Relaxed structures: Cmcm HfGe2(010) on Pnma NiSi(001)

6 cells of HfGe2(010) on 5 of NiSi(001), with [201] along [120]; the film is strained by +1.1% and −0.7% in the plane and −0.1% along its normal. The learned potential PET-MAD placed the film on the substrate, for up to three pairs of terminations. DFT then relaxed up to 6 Å on each side of the interface, with the rest of the substrate held and the rest of the film rigid, and the same atoms of each slab alone.

The interface (48 Ge, 24 Hf, 50 Ni and 50 Si atoms), relaxed in r2SCAN+rVV10:
172
Lattice="-6.657 5.109 0 -3.3285 -10.218 0 0 0 40.32" pbc="T T F"
Si -4.159 -9.282 6.686
Si -7.488 -4.173 6.686
Si -4.159 -4.173 6.686
Si -7.488 0.936 6.686
Si -4.159 0.936 6.686
Ni -5.825 -7.796 7.103
Ni -9.154 -2.687 7.103
Ni -5.825 -2.687 7.103
Ni -2.497 -2.687 7.103
Ni -5.825 2.421 7.103
Ni -9.153 -5.196 7.765
Ni -5.824 -5.196 7.765
Ni -2.496 -5.196 7.765
Ni -5.824 -0.087 7.765
Ni -2.496 -0.087 7.765
Si -7.489 -6.755 8.24
Si -4.161 -6.755 8.24
Si -7.489 -1.646 8.24
Si -4.161 -1.646 8.24
Si -0.832 -1.646 8.24
Si -9.153 -3.497 9.258
Si -5.825 -3.497 9.258
Si -2.496 -3.497 9.258
Si -5.825 1.612 9.258
Si -2.496 1.612 9.258
Ni -7.49 -5.085 9.812
Ni -4.161 -5.085 9.812
Ni -7.49 0.024 9.812
Ni -4.161 0.024 9.812
Ni -0.833 0.024 9.812
Ni -4.161 -7.619 10.473
Ni -7.489 -2.51 10.473
Ni -4.161 -2.51 10.473
Ni -0.832 -2.51 10.473
Ni -4.161 2.599 10.473
Si -5.824 -6.025 11.07
Si -2.496 -6.025 11.07
Si -5.824 -0.916 11.07
Si -2.496 -0.916 11.07
Si -5.824 4.193 11.07
Si -4.161 -9.304 11.984
Si -7.489 -4.195 11.984
Si -4.161 -4.195 11.984
Si -7.489 0.914 11.984
Si -4.161 0.914 11.984
Ni -5.825 -7.705 12.573
Ni -9.153 -2.595 12.573
Ni -5.825 -2.595 12.573
Ni -2.496 -2.595 12.573
Ni -5.825 2.513 12.573
Ni -9.153 -5.15 13.256
Ni -5.825 -5.15 13.256
Ni -2.496 -5.15 13.256
Ni -5.825 -0.041 13.256
Ni -2.496 -0.041 13.256
Si -7.489 -6.749 13.844
Si -4.161 -6.749 13.844
Si -7.489 -1.64 13.844
Si -4.161 -1.64 13.844
Si -0.832 -1.64 13.844
Si -2.47 1.63 14.734
Si -9.16 -3.471 14.752
Si -2.539 -3.485 14.778
Si -5.828 -3.444 14.761
Si -5.8 1.617 14.803
Ni -7.442 -5.035 15.326
Ni -0.835 0.011 15.342
Ni -4.23 -5.071 15.429
Ni -7.519 0.042 15.399
Ni -4.121 0.026 15.367
Ni -4.164 -7.65 16.012
Ni -0.859 -2.544 16.016
Ni -7.524 -2.424 16.004
Ni -4.057 2.555 16.016
Ni -4.198 -2.536 16.078
Si -5.755 4.148 16.513
Si -2.51 -1.022 16.647
Si -5.8 -0.903 16.642
Si -5.862 -6.037 16.729
Si -2.575 -5.989 16.679
Si -4.047 -9.461 17.517
Si -7.611 -3.961 17.515
Si -3.999 0.87 17.615
Si -7.61 0.956 17.614
Si -4.333 -4.223 17.718
Ni -5.729 2.349 17.834
Ni -5.583 -7.854 18.109
Ni -2.858 -7.642 18.198
Ni -2.768 -2.66 18.321
Ni -5.697 -2.489 18.323
Ni -8.945 -5.23 18.713
Si -0.7 -1.712 18.8
Ni -2.372 -0.187 18.811
Ni -5.84 0.007 18.773
Ni -2.553 -5.123 18.937
Ni -6.256 -4.982 18.886
Si -7.647 -1.619 18.999
Si -7.372 -6.993 19.116
Si -4.495 -6.315 19.352
Si -4.118 -1.366 19.642
Ge -5.878 1.871 20.442
Ge -0.639 0.259 20.619
Ge -7.138 -3.388 20.843
Hf -4.595 -3.974 20.931
Hf -3.214 1.149 21.036
Hf -2.96 -7.453 21.124
Hf -1.648 -2.253 21.156
Hf -6.457 -0.735 21.238
Hf -8.158 -5.797 21.337
Ge -2.23 -4.891 21.726
Ge -5.561 -6.601 21.782
Ge -4.003 -1.374 22.067
Ge -2.093 -0.424 23.227
Ge -8.964 -4.001 23.28
Ge -7.18 1.181 23.316
Ge -4.071 2.683 23.326
Ge -5.767 -2.471 23.363
Ge -3.924 -5.667 23.494
Hf -4.78 -8.198 24.186
Hf -6.464 -4.936 24.179
Hf -3.112 -3.126 24.161
Hf -8.127 -1.439 24.186
Hf -4.79 0.203 24.201
Hf -6.45 3.682 24.212
Ge -3.123 -7.414 26.324
Ge -5.619 -6.562 26.316
Ge -8.116 -5.711 26.324
Ge -2.291 -4.859 26.316
Ge -4.787 -4.008 26.324
Ge -7.283 -3.156 26.316
Ge -1.459 -2.305 26.324
Ge -3.955 -1.453 26.316
Ge -6.451 -0.602 26.324
Ge -0.626 0.25 26.316
Ge -3.123 1.101 26.324
Ge -5.619 1.953 26.316
Hf -3.955 -5.711 28.471
Hf -8.948 -4.008 28.471
Hf -5.619 -2.305 28.471
Hf -2.291 -0.602 28.471
Hf -7.283 1.101 28.471
Hf -3.955 2.804 28.471
Ge -4.787 -8.265 29.166
Ge -6.451 -4.859 29.166
Ge -3.123 -3.156 29.166
Ge -8.116 -1.453 29.166
Ge -4.787 0.25 29.166
Ge -6.451 3.656 29.166
Ge -3.122 -7.419 31.061
Ge -8.115 -5.716 31.061
Ge -4.786 -4.013 31.061
Ge -1.458 -2.31 31.061
Ge -6.45 -0.607 31.061
Ge -3.122 1.096 31.061
Hf -5.618 -6.567 31.413
Hf -2.289 -4.864 31.413
Hf -7.282 -3.161 31.413
Hf -3.953 -1.458 31.413
Hf -0.625 0.245 31.413
Hf -5.618 1.948 31.413
Ge -4.785 -8.257 33.701
Ge -3.954 -5.709 33.716
Ge -6.449 -4.851 33.701
Ge -8.947 -4.006 33.716
Ge -3.121 -3.148 33.701
Ge -5.619 -2.303 33.716
Ge -8.113 -1.445 33.701
Ge -2.29 -0.6 33.716
Ge -4.785 0.258 33.701
Ge -7.283 1.103 33.716
Ge -3.954 2.806 33.716
Ge -6.449 3.664 33.701

The strained slab of Cmcm HfGe2(010) alone (48 Ge and 24 Hf atoms), relaxed in r2SCAN+rVV10:
72
Lattice="-6.657 5.109 0 -3.3285 -10.218 0 0 0 25.6" pbc="T T F"
Ge -5.578 -6.517 6.415
Ge -2.249 -4.814 6.415
Ge -7.242 -3.111 6.415
Ge -3.914 -1.408 6.415
Ge -0.585 0.295 6.415
Ge -5.578 1.998 6.415
Hf -3.082 -7.368 6.593
Hf -8.075 -5.665 6.593
Hf -4.746 -3.962 6.593
Hf -1.418 -2.259 6.593
Hf -6.411 -0.556 6.593
Hf -3.082 1.147 6.593
Ge -3.918 -5.668 8.641
Ge -8.911 -3.965 8.641
Ge -5.583 -2.262 8.641
Ge -2.254 -0.559 8.641
Ge -7.247 1.144 8.641
Ge -3.918 2.847 8.641
Hf -4.75 -8.222 9.444
Hf -6.415 -4.816 9.444
Hf -3.086 -3.113 9.444
Hf -8.079 -1.411 9.444
Hf -4.75 0.292 9.444
Hf -6.415 3.698 9.444
Ge -3.087 -7.371 11.599
Ge -5.583 -6.52 11.59
Ge -8.08 -5.668 11.599
Ge -2.255 -4.817 11.59
Ge -4.751 -3.965 11.599
Ge -7.247 -3.114 11.59
Ge -1.423 -2.262 11.599
Ge -3.919 -1.411 11.59
Ge -6.415 -0.559 11.599
Ge -0.59 0.292 11.59
Ge -3.087 1.144 11.599
Ge -5.583 1.995 11.59
Hf -3.919 -5.668 13.745
Hf -8.912 -3.965 13.745
Hf -5.583 -2.262 13.745
Hf -2.255 -0.559 13.745
Hf -7.247 1.144 13.745
Hf -3.919 2.847 13.745
Ge -4.751 -8.223 14.441
Ge -6.415 -4.817 14.441
Ge -3.087 -3.114 14.441
Ge -8.08 -1.411 14.441
Ge -4.751 0.292 14.441
Ge -6.415 3.698 14.441
Ge -3.086 -7.377 16.335
Ge -8.079 -5.674 16.335
Ge -4.75 -3.971 16.335
Ge -1.421 -2.268 16.335
Ge -6.414 -0.565 16.335
Ge -3.086 1.138 16.335
Hf -5.582 -6.525 16.688
Hf -2.253 -4.822 16.688
Hf -7.246 -3.119 16.688
Hf -3.917 -1.416 16.688
Hf -0.589 0.287 16.688
Hf -5.582 1.99 16.688
Ge -4.749 -8.215 18.976
Ge -3.918 -5.666 18.991
Ge -6.413 -4.809 18.976
Ge -8.911 -3.963 18.991
Ge -3.085 -3.106 18.976
Ge -5.583 -2.26 18.991
Ge -8.077 -1.403 18.976
Ge -2.254 -0.557 18.991
Ge -4.749 0.3 18.976
Ge -7.247 1.146 18.991
Ge -3.918 2.849 18.991
Ge -6.413 3.706 18.976

The interface (48 Ge, 24 Hf, 50 Ni and 50 Si atoms), relaxed in r2SCAN+rVV10:
172
Lattice="-6.657 5.109 0 -3.3285 -10.218 0 0 0 40.32" pbc="T T F"
Si -4.159 -9.282 6.675
Si -7.488 -4.173 6.675
Si -4.159 -4.173 6.675
Si -7.488 0.936 6.675
Si -4.159 0.936 6.675
Ni -5.825 -7.796 7.091
Ni -9.154 -2.687 7.091
Ni -5.825 -2.687 7.091
Ni -2.497 -2.687 7.091
Ni -5.825 2.421 7.091
Ni -9.153 -5.196 7.754
Ni -5.824 -5.196 7.754
Ni -2.496 -5.196 7.754
Ni -5.824 -0.087 7.754
Ni -2.496 -0.087 7.754
Si -7.489 -6.755 8.229
Si -4.161 -6.755 8.229
Si -7.489 -1.646 8.229
Si -4.161 -1.646 8.229
Si -0.832 -1.646 8.229
Si -9.153 -3.497 9.246
Si -5.825 -3.497 9.246
Si -2.496 -3.497 9.246
Si -5.825 1.612 9.246
Si -2.496 1.612 9.246
Ni -7.49 -5.085 9.801
Ni -4.161 -5.085 9.801
Ni -7.49 0.024 9.801
Ni -4.161 0.024 9.801
Ni -0.833 0.024 9.801
Ni -4.161 -7.619 10.462
Ni -7.489 -2.51 10.462
Ni -4.161 -2.51 10.462
Ni -0.832 -2.51 10.462
Ni -4.161 2.599 10.462
Si -5.824 -6.025 11.059
Si -2.496 -6.025 11.059
Si -5.824 -0.916 11.059
Si -2.496 -0.916 11.059
Si -5.824 4.193 11.059
Si -4.161 -9.304 11.973
Si -7.489 -4.195 11.973
Si -4.161 -4.195 11.973
Si -7.489 0.914 11.973
Si -4.161 0.914 11.973
Ni -5.825 -7.705 12.562
Ni -9.153 -2.595 12.562
Ni -5.825 -2.595 12.562
Ni -2.496 -2.595 12.562
Ni -5.825 2.513 12.562
Ni -9.153 -5.15 13.244
Ni -5.825 -5.15 13.244
Ni -2.496 -5.15 13.244
Ni -5.825 -0.041 13.244
Ni -2.496 -0.041 13.244
Si -7.489 -6.749 13.833
Si -4.161 -6.749 13.833
Si -7.489 -1.64 13.833
Si -4.161 -1.64 13.833
Si -0.832 -1.64 13.833
Si -2.478 -3.497 14.744
Si -5.814 1.639 14.734
Si -9.181 -3.482 14.764
Si -5.802 -3.461 14.768
Si -2.507 1.66 14.753
Ni -7.459 0.023 15.344
Ni -4.139 0.056 15.332
Ni -7.452 -5.07 15.373
Ni -4.202 -5.102 15.44
Ni -0.869 0.051 15.395
Ni -4.083 -2.58 15.994
Ni -7.519 -2.513 15.961
Ni -7.472 2.569 15.953
Ni -4.185 2.615 16.021
Ni -4.198 -7.634 16.052
Si -5.759 -0.984 16.543
Si -2.485 -6.03 16.635
Si -2.518 -0.949 16.624
Si -5.831 4.269 16.611
Si -5.861 -6.051 16.722
Si -7.335 0.771 17.538
Si -7.577 -4.07 17.554
Si -4.249 1.029 17.577
Si -4.241 -9.342 17.664
Si -4.082 -4.205 17.723
Ni -5.792 -2.725 17.897
Ni -2.223 -2.683 18.02
Ni -6.058 2.565 18.003
Ni -2.649 -7.677 18.148
Ni -5.762 -7.722 18.304
Ni -5.61 -0.274 18.775
Ni -2.799 -0.165 18.834
Ni -6.148 -5.207 18.912
Ni -2.286 -5.218 18.856
Ni -9.092 -5.02 18.894
Si -4.075 -2.055 19.187
Si -7.341 -1.761 19.193
Si -0.88 -1.321 19.233
Si -4.387 3.298 19.228
Si -4.191 -6.372 19.276
Ge -2.435 1.783 20.806
Ge -3.321 -9.22 21.109
Ge -1.783 -4.119 21.093
Ge -7.58 -4.976 21.168
Ge -5.852 0.141 21.159
Ge -2.581 -6.583 21.297
Ge -5.128 -5.607 21.35
Ge -4.188 -3.157 21.348
Ge -3.292 -0.563 21.307
Ge -6.743 -2.465 21.403
Ge -4.93 2.585 21.436
Ge -0.837 -1.625 21.529
Hf -6.669 -6.632 23.432
Hf -8.389 -3.305 23.445
Hf -5.033 -1.498 23.432
Hf -6.684 1.767 23.434
Hf -3.388 -4.903 23.467
Hf -1.63 0.146 23.464
Ge -4.192 -7.499 24.019
Ge -5.88 -4.068 24.134
Ge -2.521 -2.391 24.1
Ge -7.553 -0.724 24.079
Ge -4.149 1.008 24.087
Ge -5.836 4.362 24.125
Ge -2.531 -6.655 25.894
Ge -7.524 -4.952 25.894
Ge -4.195 -3.249 25.894
Ge -0.867 -1.546 25.894
Ge -5.86 0.157 25.894
Ge -2.531 1.86 25.894
Hf -3.363 -9.21 26.59
Hf -5.027 -5.804 26.59
Hf -1.699 -4.101 26.59
Hf -6.692 -2.398 26.59
Hf -3.363 -0.695 26.59
Hf -5.027 2.711 26.59
Ge -4.195 -7.507 28.736
Ge -6.692 -6.655 28.745
Ge -3.363 -4.952 28.745
Ge -5.86 -4.101 28.736
Ge -8.356 -3.249 28.745
Ge -2.531 -2.398 28.736
Ge -5.027 -1.546 28.745
Ge -7.524 -0.695 28.736
Ge -1.699 0.157 28.745
Ge -4.195 1.008 28.736
Ge -6.692 1.86 28.745
Ge -5.86 4.414 28.736
Hf -2.53 -6.656 30.872
Hf -7.522 -4.953 30.872
Hf -4.194 -3.25 30.872
Hf -0.865 -1.547 30.872
Hf -5.858 0.156 30.872
Hf -2.53 1.859 30.872
Ge -3.364 -9.209 31.592
Ge -5.028 -5.803 31.592
Ge -1.7 -4.1 31.592
Ge -6.692 -2.397 31.592
Ge -3.364 -0.694 31.592
Ge -5.028 2.712 31.592
Hf -4.195 -7.506 33.563
Hf -5.86 -4.1 33.563
Hf -2.531 -2.397 33.563
Hf -7.524 -0.694 33.563
Hf -4.195 1.009 33.563
Hf -5.86 4.415 33.563
Ge -6.689 -6.654 33.723
Ge -3.361 -4.951 33.723
Ge -8.353 -3.248 33.723
Ge -5.025 -1.545 33.723
Ge -1.696 0.158 33.723
Ge -6.689 1.861 33.723

The strained slab of Cmcm HfGe2(010) alone (48 Ge and 24 Hf atoms), relaxed in r2SCAN+rVV10:
72
Lattice="-6.657 5.109 0 -3.3285 -10.218 0 0 0 25.6" pbc="T T F"
Ge -2.528 -6.615 6.533
Ge -7.521 -4.911 6.494
Ge -4.179 -3.225 6.509
Ge -6.692 -2.365 6.543
Ge -0.864 -1.505 6.532
Ge -5.858 0.198 6.489
Ge -2.517 1.887 6.512
Ge -3.362 -9.178 6.583
Ge -5.01 -5.763 6.572
Ge -1.697 -4.069 6.597
Ge -3.346 -0.654 6.566
Ge -5.027 2.744 6.551
Hf -6.684 -6.62 8.828
Hf -8.35 -3.214 8.837
Hf -5.02 -1.511 8.823
Hf -1.691 0.192 8.849
Hf -6.685 1.895 8.84
Hf -3.356 -4.917 8.852
Ge -4.189 -7.471 9.271
Ge -5.853 -4.065 9.27
Ge -2.525 -2.362 9.273
Ge -7.515 -0.661 9.271
Ge -4.189 1.044 9.27
Ge -5.851 4.449 9.27
Ge -2.524 -6.62 11.167
Ge -7.517 -4.917 11.167
Ge -4.188 -3.214 11.167
Ge -0.86 -1.511 11.167
Ge -5.852 0.192 11.167
Ge -2.524 1.895 11.167
Hf -3.356 -9.174 11.863
Hf -5.02 -5.768 11.863
Hf -1.692 -4.065 11.863
Hf -6.684 -2.362 11.863
Hf -3.356 -0.659 11.863
Hf -5.02 2.747 11.863
Ge -4.188 -7.471 14.009
Ge -6.684 -6.62 14.018
Ge -3.356 -4.917 14.018
Ge -5.852 -4.065 14.009
Ge -8.349 -3.214 14.018
Ge -2.524 -2.362 14.009
Ge -5.02 -1.511 14.018
Ge -7.517 -0.659 14.009
Ge -1.692 0.192 14.018
Ge -4.188 1.044 14.009
Ge -6.684 1.895 14.018
Ge -5.852 4.45 14.009
Hf -2.522 -6.62 16.145
Hf -7.515 -4.918 16.145
Hf -4.186 -3.214 16.145
Hf -0.858 -1.512 16.145
Hf -5.851 0.192 16.145
Hf -2.522 1.895 16.145
Ge -3.356 -9.173 16.865
Ge -5.021 -5.767 16.865
Ge -1.692 -4.064 16.865
Ge -6.685 -2.361 16.865
Ge -3.356 -0.658 16.865
Ge -5.021 2.748 16.865
Hf -4.188 -7.47 18.836
Hf -5.852 -4.064 18.836
Hf -2.524 -2.361 18.836
Hf -7.516 -0.658 18.836
Hf -4.188 1.045 18.836
Hf -5.852 4.451 18.836
Ge -6.682 -6.619 18.996
Ge -3.353 -4.916 18.996
Ge -8.346 -3.213 18.996
Ge -5.017 -1.51 18.996
Ge -1.689 0.193 18.996
Ge -6.682 1.896 18.996
